Relaxed structures: La2Pt6Pd2P

One point defect at a time was put into La2Pt6Pd2P: Pt vacancy (6-fold site); Pt vacancy (8-fold site); La interstitial. The perfect cell has 33 atoms. Its lattice was held, and the atoms relaxed.

La2Pt6Pd2P (Cm), relaxed in r2SCAN:
{"group": "Cm", "cell": {"a": 5.41, "b": 17.628, "c": 4.297, "beta": 90.0}, "sites": [["La", "4b", 0.001, 0.1249, 0], ["P", "2a", 0.2779, 0, 0.4999], ["Pd", "4b", 0.4976, 0.1101, 0.5], ["Pt", "2a", 0.3643, 0.5, 0.5002], ["Pt", "2a", 0.4848, 0, 0.9999], ["Pt", "4b", 0.0023, 0.2981, 0], ["Pt", "4b", 0.2581, 0.2524, 0.5]]}

La2Pt6Pd2P (Cm), relaxed in PBEsol:
{"group": "Cm", "cell": {"a": 5.386, "b": 17.425, "c": 4.256, "beta": 90.0}, "sites": [["La", "4b", 0.0018, 0.1242, 0.0001], ["P", "2a", 0.2743, 0, 0.5], ["Pd", "4b", 0.4979, 0.1101, 0.5], ["Pt", "2a", 0.3603, 0.5, 0.5002], ["Pt", "2a", 0.4895, 0, 0.9999], ["Pt", "4b", 0.0028, 0.2982, 0.9999], ["Pt", "4b", 0.258, 0.2522, 0.5]]}

A neutral Pt vacancy (6-fold site) in La2Pt6Pd2P (Cm), 33-atom cell, relaxed in r2SCAN:
32
Lattice="-4.297 0 5.4103 -4.297 -8.8141 -2.7051 4.297 -8.8141 2.7051" pbc="T T T"
Pt 0.005 -12.398 0.023
Pd -2.141 -10.752 -0.007
Pd -2.186 -6.825 0.004
La 0.011 -2.191 0.009
Pt -4.297 -8.793 0.057
Pt 0.002 -8.825 0.079
La -0.004 -15.368 0.161
P -6.451 -8.779 1.182
P -2.145 -8.796 1.177
Pt -2.127 -13.271 1.34
Pt -2.174 -4.394 1.283
La -4.288 -6.551 2.578
Pd -2.1 -15.634 2.715
Pt -4.286 -14.081 2.709
La -0.004 -11.145 2.696
La -4.299 -11.009 2.692
La 0.001 -6.615 2.706
Pt -4.301 -3.587 2.66
Pt -0.003 -3.535 2.695
Pd -2.163 -1.943 2.732
Pt -6.432 -8.778 3.426
Pt -2.149 -8.815 3.421
Pt 2.142 -8.819 3.452
Pt -2.129 -13.202 3.996
Pt -6.466 -4.459 4.038
Pt -2.151 -4.473 4.008
Pd -2.145 -10.767 5.415
Pd -2.15 -6.884 5.428
Pt -4.307 -5.259 5.389
Pt -0.01 -8.832 5.514
P -2.159 -8.819 6.625
Pt -2.143 -4.383 6.728

A neutral Pt vacancy (6-fold site) in La2Pt6Pd2P (Cm), 33-atom cell, relaxed in PBEsol:
32
Lattice="-4.2556 0 5.3859 -4.2556 -8.7124 -2.693 4.2556 -8.7124 2.693" pbc="T T T"
Pd -2.12 -10.63 -0.01
Pt -4.255 -8.711 0.036
Pd -2.179 -6.742 0.006
La 0.009 -2.154 0.008
La -0.004 -15.207 0.138
Pt 0 -8.714 0.05
P -6.387 -8.676 1.194
P -2.125 -8.695 1.188
Pt -2.099 -13.108 1.336
Pt 2.099 -13.114 1.33
Pt -2.161 -4.342 1.281
La -4.249 -6.491 2.573
Pd -2.068 -15.452 2.697
Pt -4.239 -13.919 2.693
La -0.004 -11.008 2.682
La -4.257 -10.869 2.672
La 0.001 -6.553 2.69
Pt -4.261 -3.54 2.667
Pt -0.002 -3.507 2.68
Pd -2.141 -1.924 2.721
Pt -6.373 -8.674 3.433
Pt -2.125 -8.713 3.426
Pt 2.119 -8.719 3.457
Pt -2.099 -13.053 3.98
Pt -2.129 -4.419 3.994
Pt -4.249 -12.248 5.387
Pd -2.125 -10.64 5.389
Pd -2.129 -6.803 5.4
Pt -4.272 -5.201 5.365
Pt -0.006 -8.72 5.459
P -2.137 -8.717 6.612
Pt -2.124 -4.341 6.699

A neutral Pt vacancy (8-fold site) in La2Pt6Pd2P (Cm), 33-atom cell, relaxed in r2SCAN:
32
Lattice="-4.297 0 5.4103 -4.297 -8.8141 -2.7051 4.297 -8.8141 2.7051" pbc="T T T"
Pt -0.065 -12.407 0.036
Pd -2.154 -10.771 0.017
Pd -2.183 -6.86 -0.014
La 0.003 -2.218 0.027
Pt -4.304 -8.804 0.082
Pt -0.006 -8.796 0.09
P -6.447 -8.827 1.183
P -2.157 -8.812 1.183
Pt -2.149 -4.366 1.308
Pt -4.233 -14.035 2.646
Pd -2.148 -15.672 2.721
Pt -0.071 -14.022 2.67
La -4.286 -11.035 2.713
La -0.009 -11.01 2.701
La -4.291 -6.594 2.682
La 0.004 -6.611 2.7
Pt 0.07 -3.612 2.726
Pt -4.3 -3.545 2.705
Pd -2.112 -1.967 2.735
Pt -6.437 -8.806 3.421
Pt -2.144 -8.812 3.43
Pt 2.154 -8.81 3.449
Pt -6.43 -13.171 4.023
Pt -2.165 -13.195 4.011
Pt -2.129 -4.481 4.002
La -4.299 -15.399 5.395
Pd -2.177 -10.76 5.423
Pd -2.12 -6.869 5.418
Pt -4.293 -5.268 5.395
Pt 0.003 -8.833 5.498
P -2.151 -8.814 6.617
Pt -2.17 -13.235 6.732

A neutral Pt vacancy (8-fold site) in La2Pt6Pd2P (Cm), 33-atom cell, relaxed in PBEsol:
32
Lattice="-4.2556 0 5.3859 -4.2556 -8.7124 -2.693 4.2556 -8.7124 2.693" pbc="T T T"
Pd -2.133 -10.651 0.017
Pd -2.168 -6.777 -0.013
La 0.006 -2.185 0.028
Pt -0.067 -12.276 0.052
Pt -4.261 -8.703 0.054
Pt -0.007 -8.685 0.062
P -6.383 -8.722 1.195
P -2.139 -8.71 1.195
Pt -2.129 -4.323 1.307
Pt -4.189 -13.86 2.614
Pt -0.073 -13.847 2.64
Pd -2.128 -15.488 2.704
La -4.252 -10.889 2.708
La -0.007 -10.86 2.688
La 0.001 -6.559 2.679
La -4.254 -6.525 2.661
Pt 0.072 -3.584 2.724
Pt -4.26 -3.496 2.687
Pd -2.083 -1.945 2.72
Pt -6.379 -8.707 3.428
Pt -2.129 -8.711 3.436
Pt 2.136 -8.712 3.452
Pt -6.363 -13.029 4.007
Pt -2.148 -13.044 3.998
Pt -2.116 -4.418 3.988
La -4.251 -15.242 5.356
Pd -2.166 -10.638 5.398
Pt 0.005 -8.739 5.445
Pd -2.09 -6.787 5.39
Pt -4.25 -5.214 5.372
P -2.127 -8.711 6.602
Pt -2.141 -13.079 6.705

A neutral La interstitial in La2Pt6Pd2P (Cm), 33-atom cell, relaxed in r2SCAN:
34
Lattice="-4.297 0 5.4103 -4.297 -8.8141 -2.7051 4.297 -8.8141 2.7051" pbc="T T T"
La -0.202 -15.097 -0.054
Pd -2.229 -10.755 -0.111
Pt -4.191 -8.814 -0.066
Pd -2.229 -6.874 -0.111
La -0.202 -2.531 -0.054
Pt -0.083 -8.814 0.281
Pt -2.204 -13.282 1.228
P -6.045 -8.814 1.212
P -2.224 -8.814 1.184
Pt -2.204 -4.346 1.228
P 1.884 -8.814 1.405
Pt -4.339 -14.336 2.527
La -4.273 -11.254 2.502
La -0.147 -11.029 2.472
La -0.147 -6.599 2.472
La -4.273 -6.374 2.502
Pt -4.339 -3.292 2.527
Pt -0.017 -13.929 2.597
Pt -0.017 -3.699 2.597
Pd -2.027 -15.666 2.748
Pt -7.901 -8.814 2.691
Pd -2.027 -1.962 2.748
Pt -5.461 -8.814 3.401
Pt -2.539 -8.814 3.385
Pt 2.323 -8.814 3.525
Pt -2.217 -13.129 3.912
Pt -2.217 -4.499 3.912
La -0.037 -8.814 5.176
Pt -4.388 -12.299 5.259
Pt -4.388 -5.329 5.259
Pd -2.303 -10.693 5.428
Pd -2.303 -6.935 5.428
Pt -2.19 -13.208 6.587
Pt -2.19 -4.42 6.587

A neutral La interstitial in La2Pt6Pd2P (Cm), 33-atom cell, relaxed in PBEsol:
34
Lattice="-4.2556 0 5.3859 -4.2556 -8.7124 -2.693 4.2556 -8.7124 2.693" pbc="T T T"
Pd -2.203 -10.628 -0.108
Pt -4.144 -8.712 -0.096
Pd -2.203 -6.797 -0.108
La -0.192 -14.911 -0.05
La -0.192 -2.514 -0.05
Pt -0.061 -8.712 0.256
Pt -2.174 -13.117 1.23
P -5.983 -8.712 1.201
P -2.197 -8.712 1.192
Pt -2.174 -4.308 1.23
P 1.904 -8.712 1.4
Pt -4.293 -14.14 2.52
La -4.233 -11.101 2.495
La -0.135 -10.885 2.47
La -0.135 -6.54 2.47
La -4.233 -6.324 2.495
Pt -4.293 -3.285 2.52
Pt -0.013 -13.773 2.594
Pt -7.894 -8.712 2.599
Pt -0.013 -3.652 2.594
Pd -2.011 -15.479 2.732
Pd -2.011 -1.946 2.732
Pt -5.499 -8.712 3.407
Pt -2.538 -8.712 3.385
Pt 2.286 -8.712 3.526
Pt -2.197 -12.976 3.899
Pt -2.197 -4.449 3.899
La -0.041 -8.712 5.114
Pt -4.339 -12.142 5.245
Pt -4.339 -5.283 5.245
Pd -2.267 -10.571 5.401
Pd -2.267 -6.854 5.401
Pt -2.161 -13.057 6.565
Pt -2.161 -4.368 6.565
